Relaxed structures from a DFT study of the 180° domain wall on (10-10) in wurtzite Al0.750In0.250N

They can include metastable forms and reference structures, such as a clean host or a free molecule. Learned potentials proposed many of the starting structures, and made any amorphous part.

The alloy with the wall at one place (81 Al, 27 In and 108 N atoms), relaxed in r2SCAN+rVV10:
216
Lattice="10.3238 0 0 0 9.6225 0 -0.0419 1.562 25.0439" pbc="T T T"
N 7.839 8.526 0.824
Al 4.735 2.369 0.935
N 2.826 2.532 0.867
N 8.041 2.522 0.892
N 2.827 8.515 0.861
Al 4.775 8.655 0.915
Al 9.947 2.404 0.985
Al 4.815 5.546 1.02
Al 10.019 5.506 1.035
In 10.013 8.632 1
N 2.914 5.533 1.143
N 8.093 5.559 1.135
In 2.198 0.722 1.746
N 5.22 0.714 1.661
In 7.366 0.716 1.776
N 0.064 0.858 1.938
N 0.298 3.936 1.872
N 5.454 3.922 1.85
Al 2.204 3.983 1.859
Al 7.383 3.99 1.85
N 5.418 7.112 1.897
Al 7.347 7.095 1.911
N 0.381 6.944 2.041
Al 2.272 7.072 1.953
N 2.88 4.073 3.611
N 8.048 4.086 3.621
In 4.793 0.657 3.735
Al 4.777 4.004 3.681
Al 9.947 3.977 3.676
Al 4.806 7.062 3.714
N 8.051 7.099 3.728
N 2.694 0.534 3.766
N 8.04 0.548 3.807
Al 9.92 0.684 3.754
N 2.863 7.128 3.787
Al 9.963 7.064 3.785
N 0.076 2.347 4.501
N 5.594 8.518 4.543
Al 2.235 5.52 4.623
N 5.458 5.515 4.631
Al 7.389 5.545 4.621
In 2.225 2.358 4.674
In 7.364 2.372 4.659
N 5.204 2.501 4.72
N 0.284 5.497 4.696
Al 7.453 8.628 4.674
N 0.191 8.684 4.669
Al 2.115 8.668 4.654
N 2.947 5.335 6.382
N 2.713 8.853 6.414
Al 4.859 5.443 6.474
N 7.987 5.466 6.454
Al 9.914 5.515 6.495
In 4.831 8.658 6.496
N 7.96 8.695 6.542
Al 9.89 8.679 6.509
In 9.987 2.347 6.582
Al 4.776 2.379 6.56
N 2.847 2.276 6.719
N 7.893 2.353 6.683
N 5.536 0.842 7.321
Al 7.407 0.724 7.426
Al 7.416 7.035 7.419
N 0.028 7.096 7.433
In 2.163 7.057 7.384
N 0.268 0.515 7.477
Al 2.148 0.674 7.459
Al 2.273 3.911 7.45
N 5.434 3.926 7.451
Al 7.34 3.941 7.459
N 0.366 4.126 7.527
N 5.491 6.916 7.524
N 8.089 0.855 9.192
N 2.955 3.797 9.194
N 8.003 3.917 9.245
N 8.019 6.934 9.21
N 2.608 0.667 9.301
In 4.738 0.707 9.276
Al 10.002 0.681 9.26
Al 4.847 3.932 9.269
Al 9.927 3.964 9.261
Al 4.834 7.046 9.31
Al 9.896 7.075 9.286
N 2.947 7.237 9.327
N 0.305 2.345 9.993
Al 2.208 2.326 10.114
Al 7.385 2.353 10.138
N 5.498 2.436 10.213
Al 7.379 5.439 10.178
N 0.106 5.516 10.238
N 5.419 5.494 10.227
N 0.197 8.676 10.224
Al 2.152 8.695 10.204
In 7.444 8.728 10.19
In 2.235 5.479 10.266
N 5.342 8.568 10.279
N 2.897 2.477 11.896
N 8.07 5.34 11.943
N 7.811 2.291 11.985
In 9.935 2.304 12.023
Al 4.846 2.359 11.971
Al 4.794 5.515 12.05
N 2.842 8.574 11.955
Al 4.736 8.681 12.041
Al 9.96 5.515 12.079
Al 9.991 8.681 12.102
N 8.116 8.869 12.187
N 2.904 5.502 12.289
N 5.502 3.925 12.77
Al 7.379 3.873 12.902
N 5.339 10.326 12.949
Al 2.206 3.904 12.971
N 0.27 7.09 12.989
Al 2.209 7.117 12.982
N 5.255 7.127 12.953
In 7.374 7.055 12.974
In 2.304 10.35 12.978
Al 7.327 10.384 12.965
N 0.309 4.036 13.059
N 0.207 10.186 13.063
N 2.74 3.676 14.749
N 7.987 3.876 14.75
N 8.069 10.503 14.723
In 4.847 3.827 14.76
Al 4.736 7.193 14.769
N 2.843 7.293 14.76
Al 4.766 10.296 14.843
Al 9.96 10.321 14.843
Al 9.94 3.899 14.85
N 8.184 6.947 14.921
Al 10.038 7.087 14.864
N 2.892 10.337 15.024
N 5.501 5.671 15.531
N 0.23 2.281 15.718
Al 7.395 2.328 15.701
Al 7.432 5.443 15.681
In 2.317 5.491 15.716
N 0.265 8.734 15.726
N 5.236 8.723 15.7
In 7.417 8.736 15.666
N 5.495 2.109 15.774
Al 2.166 2.247 15.769
N 0.152 5.472 15.754
Al 2.24 8.758 15.763
N 7.515 5.314 17.544
Al 0.347 2.286 17.63
N 7.405 2.409 17.587
Al 0.336 5.453 17.623
In 5.356 5.466 17.64
Al 0.418 8.736 17.631
Al 5.332 8.78 17.615
Al 5.497 2.215 17.666
N 2.267 2.296 17.67
N 2.315 8.731 17.675
N 7.201 8.73 17.738
N 2.283 5.452 17.869
N 9.965 3.866 18.383
N 10.203 7.11 18.371
Al 8.068 3.859 18.513
In 8.093 7.05 18.534
N 4.698 7.265 18.452
N 4.801 3.677 18.611
Al 2.918 3.809 18.599
Al 2.85 7.135 18.583
Al 2.884 10.339 18.564
N 4.813 10.327 18.599
N 10.224 10.309 18.576
In 8.095 10.362 18.631
In 0.315 3.832 20.407
N 2.431 3.822 20.418
Al 5.482 3.789 20.396
N 7.452 3.858 20.378
In 5.445 7.173 20.43
N 2.28 10.345 20.404
In 0.341 7.126 20.46
N 2.487 7.12 20.464
Al 0.355 10.324 20.456
Al 5.423 10.35 20.46
N 7.587 7.101 20.621
N 7.319 10.34 20.599
N 4.789 5.323 21.201
Al 2.929 5.429 21.274
Al 8.064 5.426 21.347
Al 2.899 8.785 21.317
N 9.916 2.14 21.422
Al 2.942 2.265 21.361
N 4.863 2.282 21.386
Al 8.004 2.283 21.402
Al 8.045 8.78 21.376
N 9.943 8.864 21.396
N 9.926 5.468 21.519
N 4.767 8.892 21.456
N 2.231 5.329 23.045
N 2.172 8.886 23.044
N 7.545 5.316 23.119
N 7.339 8.864 23.095
Al 0.306 2.261 23.191
N 2.232 2.264 23.179
Al 5.471 2.253 23.22
N 7.399 2.314 23.236
Al 0.327 5.44 23.248
In 5.441 5.452 23.212
Al 0.298 8.766 23.166
Al 5.456 8.806 23.215
N 9.938 10.314 23.943
Al 2.854 3.846 24.025
Al 2.893 10.309 24.017
Al 8.014 10.324 24.019
N 4.753 3.714 24.123
N 10.064 3.843 24.113
Al 8.123 3.853 24.067
In 2.72 7.133 24.078
In 7.997 7.133 24.07
N 4.817 10.327 24.072
N 10.269 7.122 24.153
N 4.977 7.271 24.192
